Relaxed point defects in GaO (Imm2)

Each is one defect in a periodic cell, named by the atoms that it adds and removes. Nearby atoms may have rearranged, and its site needn't be the most stable one. Unless it was free, the lattice is the bulk crystal's, which may come from another functional.

Ga in place of one O atom (Ga25O23, charge +3), loosely relaxed in r2SCAN:
48
Lattice="0 8.15 4.8698 0 8.15 -4.8698 -9.2474 0 4.8698" pbc="T T T"
O -0.001 6.426 -3.11
O -1.5 10.076 -0.743
O -4.644 10.155 -0.748
O -1.536 5.944 -0.627
O -4.639 6.077 -0.605
Ga -0.002 9.178 -0.053
Ga -3.071 6.883 0.049
Ga -3.117 9.306 0.001
Ga -6.2 9.395 0.013
Ga -6.147 6.97 0.072
Ga -0.001 2.605 0.546
O -3.091 2.104 1.698
O -3.043 10.222 1.689
O -6.159 10.251 1.701
O -3.08 6.179 1.815
O -6.146 6.276 1.838
O -3.106 14.415 1.835
Ga -7.682 3.024 2.282
Ga -1.566 11.172 2.29
Ga -4.669 2.896 2.439
Ga -7.725 5.466 2.396
Ga -4.586 11.048 2.443
Ga -1.523 13.613 2.399
Ga -4.638 5.334 2.511
Ga -1.582 5.348 2.542
Ga -7.663 13.498 2.539
Ga -4.619 13.488 2.515
Ga -1.689 2.963 2.595
Ga -7.559 11.115 2.595
O -7.868 2.102 4.097
O -7.751 10.071 4.122
O -4.607 10.151 4.122
O -1.38 10.24 4.097
O -7.71 5.94 4.244
O -1.582 6.002 4.314
O -4.608 6.072 4.263
O -7.663 14.152 4.312
Ga -9.246 15.007 4.784
Ga -9.246 6.789 4.92
Ga -6.175 6.883 4.916
Ga -3.102 6.965 4.941
Ga -6.134 9.299 4.866
Ga -3.052 9.39 4.885
O -6.209 10.217 6.551
O -9.246 6.093 6.697
O -6.169 6.19 6.685
O -9.246 9.966 6.691
Ga -9.242 8.896 8.29

Ga in place of one O atom (Ga25O23, charge -2, atomic moments summing to 0.7 μB), loosely relaxed in r2SCAN:
48
Lattice="0 8.15 4.8698 0 8.15 -4.8698 -9.2474 0 4.8698" pbc="T T T"
Ga -0.058 8.699 -2.58
Ga -1.479 10.744 -2.421
O -4.608 6.259 -0.879
O -1.525 6.197 -0.848
O -4.632 10.318 -0.593
O -1.591 10.387 -0.46
Ga -6.185 7.027 -0.147
Ga -3.058 7.001 -0.078
Ga 0.001 6.976 0.03
Ga -6.2 9.44 0.062
Ga -3.102 9.425 0.097
Ga 0 9.418 0.065
O -3.074 6.035 1.549
O -9.24 6.101 1.452
O -6.15 6.154 1.552
O -3.094 14.265 1.558
O -3.23 2.009 1.827
O -6.026 10.101 1.825
O -3.078 10.14 1.857
Ga -7.713 5.391 2.302
Ga -7.678 13.217 2.339
Ga -1.518 13.518 2.296
Ga -7.707 2.956 2.44
Ga -1.567 5.104 2.352
Ga -4.635 5.347 2.35
Ga -7.789 10.692 2.43
Ga -1.544 11.088 2.43
Ga -4.611 13.453 2.353
Ga -4.662 2.931 2.541
Ga -4.601 11.035 2.54
O -7.713 6.222 4.023
O -1.579 6.15 3.976
O -4.629 6.291 3.992
O -7.657 14.268 3.969
O -7.673 2.254 4.196
O -1.568 10.395 4.19
O -4.613 10.285 4.277
O -7.655 10.371 4.389
Ga -9.233 15.179 4.553
Ga -6.181 7.005 4.817
Ga -3.054 7.035 4.753
Ga -9.242 1.387 4.906
Ga -6.15 9.423 4.983
Ga -3.032 9.445 4.961
O -6.162 6 6.416
O -9.242 5.893 6.461
O -9.241 10.199 6.698
O -6.174 10.168 6.727

Ga in place of one O atom (Ga25O23, atomic moments summing to 0.6 μB), loosely relaxed in r2SCAN:
48
Lattice="0 8.15 4.8698 0 8.15 -4.8698 -9.2474 0 4.8698" pbc="T T T"
Ga -1.727 8.359 -2.48
O -4.587 10.236 -0.772
O -1.507 10.236 -0.819
O -1.5 6.007 -0.68
O -4.577 6.133 -0.742
Ga -6.118 6.994 -0.035
Ga -3.027 6.958 -0.04
Ga -6.141 9.406 -0.048
Ga -3.063 9.408 -0.02
O -3.114 2.125 1.674
O -9.22 6.136 1.724
O -6.131 6.177 1.682
O -3.041 6.188 1.7
O -6.073 10.218 1.661
O -3.02 10.205 1.697
O -3.025 14.234 1.671
Ga -1.429 2.937 2.283
Ga -7.736 10.957 2.261
Ga -7.687 2.905 2.422
Ga -4.645 2.944 2.407
Ga -7.653 5.319 2.418
Ga -4.592 5.352 2.407
Ga -1.484 5.38 2.43
Ga -4.575 11.059 2.394
Ga -7.663 13.442 2.448
Ga -1.486 13.389 2.432
Ga -4.597 13.459 2.419
Ga -1.475 10.992 2.451
O -7.713 10.153 4.011
O -7.685 2.091 4.116
O -7.655 6.147 4.128
O -4.585 6.152 4.131
O -1.456 6.256 4.114
O -4.598 10.239 4.102
O -7.683 14.336 4.136
O -1.469 10.21 4.162
Ga -9.214 6.931 4.846
Ga -3.045 6.973 4.837
Ga -9.223 9.38 4.839
Ga -6.151 9.408 4.805
Ga -3.055 9.43 4.818
Ga -6.129 6.985 4.868
Ga -9.172 15.229 4.911
Ga -9.188 1.458 5.237
O -9.203 10.231 6.512
O -6.164 10.253 6.509
O -9.182 6.156 6.562
O -6.126 6.153 6.571

Ga in place of one O atom (Ga25O23, charge +2, atomic moments summing to 0.6 μB), loosely relaxed in r2SCAN:
48
Lattice="0 8.15 4.8698 0 8.15 -4.8698 -9.2474 0 4.8698" pbc="T T T"
O -0.001 6.346 -3.092
Ga -1.532 11.03 -2.338
O -4.646 10.111 -0.785
O -1.502 10.065 -0.732
O -1.539 5.99 -0.623
O -4.636 6.065 -0.597
Ga -0.001 9.208 0.027
Ga -3.119 9.301 -0.019
Ga -6.213 9.377 -0.004
Ga 0 15.003 -0.047
Ga 0.001 6.826 0.089
Ga -6.152 6.947 0.089
Ga -3.079 6.884 0.079
Ga -0.003 3.395 0.279
O -3.093 10.243 1.633
O -3.035 2.123 1.669
O -6.214 10.265 1.669
O -3.072 6.135 1.823
O -6.144 6.228 1.844
O -3.108 14.365 1.843
O 0 6.121 1.864
Ga -7.658 2.976 2.286
Ga -1.588 11.123 2.287
Ga -4.616 2.882 2.426
Ga -7.72 5.404 2.431
Ga -4.636 11.025 2.43
Ga -1.528 13.552 2.433
Ga -4.632 5.306 2.533
Ga -7.715 11.031 2.529
Ga -4.624 13.451 2.536
Ga -1.569 5.302 2.556
Ga -7.678 13.452 2.558
O -7.778 2.063 4.039
O -1.473 10.205 4.035
O -7.749 10.064 4.134
O -4.602 10.102 4.086
O -7.708 5.985 4.248
O -1.581 5.977 4.315
O -4.614 6.065 4.272
O -7.666 14.127 4.318
Ga -6.134 9.298 4.849
Ga -6.172 6.882 4.949
Ga -3.035 9.376 4.872
Ga -3.097 6.941 4.962
O -6.156 10.244 6.498
O -6.177 6.143 6.697
O -9.245 9.996 6.717
Ga -9.246 9 8.566
